Relaxed surfaces of Fe2AlGe (I4/mmm)

Miller indices refer to the conventional cell with roughly a = 4.4 Å, c = 5.5 Å. A slab's termination, or an adsorbate's site, needn't be the most stable one. Unless it was free, the lattice is the bulk crystal's, which may come from another functional.

A (100) slab (6 Al, 12 Fe and 6 Ge atoms), relaxed in r2SCAN:
24
Lattice="4.3294 0 0 0 5.3482 0 0 0 24.9636" pbc="T T F"
Al 0 0 6.732
Ge 0 2.674 6.894
Fe 2.165 1.257 7.077
Fe 2.165 4.091 7.077
Fe 0 1.315 9.153
Al 2.165 2.674 9.19
Fe 0 4.033 9.153
Ge 2.165 0 9.292
Al 0 0 11.341
Ge 0 2.674 11.342
Fe 2.165 1.361 11.438
Fe 2.165 3.987 11.438
Fe 0 1.315 13.525
Fe 0 4.034 13.525
Ge 2.165 0 13.619
Al 2.165 2.674 13.622
Ge 0 2.674 15.674
Al 0 0 15.773
Fe 2.165 1.359 15.809
Fe 2.165 3.989 15.809
Fe 0 1.417 17.889
Fe 0 3.931 17.889
Ge 2.165 0 18.067
Al 2.165 2.674 18.231

A (112) slab (12 Al, 24 Fe and 12 Ge atoms), relaxed in r2SCAN:
48
Lattice="6.1228 0 0 0 8.1297 0 0 0 24.2099" pbc="T T F"
Al 3.061 2.446 6.833
Al 3.061 6.511 6.833
Ge 0 2.437 6.883
Ge 0 6.502 6.883
Fe 1.506 0.441 7.133
Fe 4.617 0.441 7.133
Fe 1.506 4.506 7.133
Fe 4.617 4.506 7.133
Fe 1.539 2.009 9.037
Fe 4.583 2.009 9.037
Fe 1.539 6.074 9.037
Fe 4.583 6.074 9.037
Al 0 4.03 9.093
Ge 3.061 4.021 9.098
Al 0 8.095 9.093
Ge 3.061 8.086 9.098
Ge 0 1.788 11.065
Al 3.061 1.785 11.071
Fe 1.528 3.819 11.13
Fe 4.595 3.819 11.13
Ge 0 5.853 11.065
Al 3.061 5.85 11.071
Fe 1.528 7.884 11.13
Fe 4.595 7.884 11.13
Fe 1.533 1.458 13.08
Fe 4.589 1.458 13.08
Al 0 3.492 13.139
Ge 3.061 3.49 13.144
Fe 1.533 5.523 13.08
Fe 4.589 5.523 13.08
Al 0 7.557 13.139
Ge 3.061 7.555 13.144
Al 3.061 1.247 15.117
Ge 0 1.257 15.112
Ge 0 5.322 15.112
Al 3.061 5.312 15.117
Fe 1.522 3.269 15.173
Fe 4.601 3.269 15.173
Fe 1.522 7.333 15.173
Fe 4.601 7.333 15.173
Fe 1.556 0.771 17.077
Fe 4.567 0.771 17.077
Fe 1.556 4.836 17.077
Fe 4.567 4.836 17.077
Ge 3.061 2.84 17.327
Ge 3.061 6.905 17.327
Al 0 2.831 17.377
Al 0 6.896 17.377

A (101) slab (8 Al, 16 Fe and 8 Ge atoms, net moment 0.3 μB), relaxed in r2SCAN with the first 10 atoms held:
32
Lattice="4.3294 0 0 0 6.881 0 0 0 27.6002" pbc="T T F"
Fe 2.165 2.472 12.118
Fe 0 5.913 12.118
Ge 2.165 0.071 12.959
Ge 0 3.511 12.959
Fe 0 1.11 13.8
Fe 2.165 4.551 13.8
Al 2.165 2.149 14.641
Al 0 5.59 14.641
Fe 0 3.189 15.483
Fe 2.165 6.629 15.483
Fe 2.165 3.106 7.327
Al 0 4.348 7.63
Al 2.165 0.615 7.772
Fe 0 1.95 8.68
Fe 2.165 5.185 8.779
Ge 0 6.339 9.396
Ge 2.165 2.762 9.703
Fe 2.165 0.327 10.407
Fe 0 3.912 10.353
Al 0 1.444 11.227
Al 2.165 4.869 11.296
Ge 0 0.801 16.3
Ge 2.165 4.235 16.333
Fe 2.165 1.769 17.213
Fe 0 5.339 17.181
Al 0 2.901 17.911
Al 2.165 6.191 18.266
Fe 0 0.438 18.827
Fe 2.165 3.736 18.886
Ge 0 4.96 19.704
Ge 2.165 1.442 19.846
Fe 0 2.545 20.253

A (301) slab (18 Al, 36 Fe and 18 Ge atoms), relaxed in r2SCAN with the first 30 atoms held:
72
Lattice="4.3294 0 0 0 16.6186 0 0 0 28.0731" pbc="T T F"
Al 2.165 6.053 11.598
Al 0 14.363 11.598
Fe 0 7.344 11.947
Fe 2.165 15.654 11.947
Ge 0 0.326 12.295
Ge 2.165 8.635 12.295
Fe 2.165 1.617 12.643
Fe 0 9.926 12.643
Al 0 2.908 12.992
Al 2.165 11.217 12.992
Fe 2.165 4.199 13.34
Fe 0 12.508 13.34
Ge 0 5.49 13.688
Ge 2.165 13.799 13.688
Fe 2.165 6.78 14.037
Fe 0 15.09 14.037
Al 0 8.071 14.385
Al 2.165 16.381 14.385
Fe 0 1.053 14.733
Fe 2.165 9.362 14.733
Ge 2.165 2.344 15.082
Ge 0 10.653 15.082
Fe 0 3.635 15.43
Fe 2.165 11.944 15.43
Al 2.165 4.926 15.778
Al 0 13.235 15.778
Fe 0 6.216 16.127
Fe 2.165 14.526 16.127
Ge 2.165 7.507 16.475
Ge 0 15.817 16.475
Al 0 15.539 7.195
Fe 2.165 14.339 7.334
Fe 2.165 0.134 7.787
Ge 0 1.499 8.011
Fe 2.165 2.853 8.492
Al 0 4.134 8.51
Al 2.165 12.221 8.732
Fe 0 13.749 9.117
Fe 2.165 5.278 9.167
Ge 0 6.661 9.365
Ge 2.165 14.914 9.646
Fe 2.165 7.935 9.887
Al 0 9.259 9.924
Fe 0 16.237 9.854
Al 2.165 0.925 10.169
Fe 0 2.22 10.541
Fe 2.165 10.441 10.527
Ge 0 11.779 10.754
Ge 2.165 3.474 10.933
Fe 0 4.767 11.213
Fe 2.165 12.995 11.252
Fe 2.165 0.462 16.843
Fe 0 8.875 16.828
Al 0 1.749 17.222
Al 2.165 10.089 17.444
Fe 2.165 3.05 17.534
Fe 0 11.361 17.544
Ge 0 4.339 17.831
Ge 2.165 12.662 17.993
Fe 2.165 5.601 18.239
Fe 0 14.017 18.215
Al 0 6.92 18.462
Al 2.165 15.168 18.849
Fe 0 16.459 18.906
Fe 2.165 8.079 19.007
Ge 0 9.542 19.287
Ge 2.165 1.161 19.405
Fe 0 2.533 19.619
Al 2.165 3.687 20.246
Fe 0 4.985 20.229
Fe 0 7.518 20.746
Ge 2.165 6.308 20.801

A (213) slab (18 Al, 36 Fe and 18 Ge atoms, net moment 0.3 μB), relaxed in r2SCAN with the first 26 atoms held:
72
Lattice="8.1297 0 0 2.3056 9.4024 0 0 0 25.9434" pbc="T T F"
Fe 3.245 0.201 11.004
Fe 7.31 0.201 11.004
Al 1.213 1.696 11.332
Al 5.278 1.696 11.332
Fe 3.245 3.191 11.66
Fe 7.31 3.191 11.66
Ge 1.213 4.686 11.988
Ge 5.278 4.686 11.988
Fe 3.245 6.182 12.316
Fe 7.31 6.182 12.316
Al 5.278 7.677 12.644
Al 9.342 7.677 12.644
Fe 3.245 9.172 12.972
Fe 7.31 9.172 12.972
Ge 2.972 1.265 13.3
Ge 7.037 1.265 13.3
Fe 0.94 2.76 13.627
Fe 5.004 2.76 13.627
Al 2.972 4.255 13.955
Al 7.037 4.255 13.955
Fe 5.004 5.75 14.283
Fe 9.069 5.75 14.283
Ge 2.972 7.245 14.611
Ge 7.037 7.245 14.611
Fe 5.004 8.741 14.939
Fe 9.069 8.741 14.939
Al 6.06 2.609 7.21
Fe 3.917 1.315 7.3
Al 1.728 2.617 7.317
Fe 4.01 4.113 7.788
Fe 7.957 4.166 7.868
Ge 1.882 5.514 7.853
Ge 5.952 5.671 7.879
Fe 8.079 7.001 8.425
Al 5.917 8.448 8.425
Al 10.021 8.622 8.434
Fe 3.885 6.958 8.456
Fe 1.659 0.532 9.048
Fe 5.63 0.586 9.002
Ge 7.674 2.025 9.226
Ge 3.483 2.194 9.449
Fe 5.582 3.6 9.634
Fe 1.401 3.642 9.717
Al 3.47 5.082 10.034
Al 7.524 5.171 10.065
Fe 5.476 6.639 10.33
Fe 9.602 6.643 10.305
Ge 3.475 8.125 10.677
Ge 7.545 8.116 10.658
Al 0.69 0.834 15.281
Al 4.76 0.825 15.258
Fe 2.741 2.312 15.623
Fe 6.778 2.325 15.623
Ge 4.777 3.824 15.886
Ge 8.843 3.791 15.891
Fe 6.816 5.296 16.232
Fe 2.656 5.312 16.261
Al 4.726 6.765 16.51
Al 8.668 6.972 16.8
Fe 2.611 8.378 16.937
Fe 6.556 8.468 16.967
Ge 6.372 0.372 17.396
Ge 2.293 0.503 17.526
Fe 4.341 1.938 17.483
Fe 8.32 1.91 17.496
Al 6.359 3.385 18.144
Fe 4.278 4.845 18.095
Fe 8.408 4.845 18.097
Al 2.296 3.298 18.153
Ge 2.33 6.293 18.624
Ge 6.442 6.281 18.561
Fe 4.378 7.661 18.66
